Relaxed crystal structures

AlHf4N3 (P63/mmc), relaxed in PBEsol:
{"group": "P6_3/mmc", "cell": {"a": 3.17, "c": 24.63}, "sites": [["Al", "2c", "1/3", "2/3", 0.25], ["Hf", "4e", 0, 0, 0.1574], ["Hf", "4f", "1/3", "2/3", 0.0547], ["N", "2a", 0, 0, 0], ["N", "4f", "1/3", "2/3", 0.6055]]}
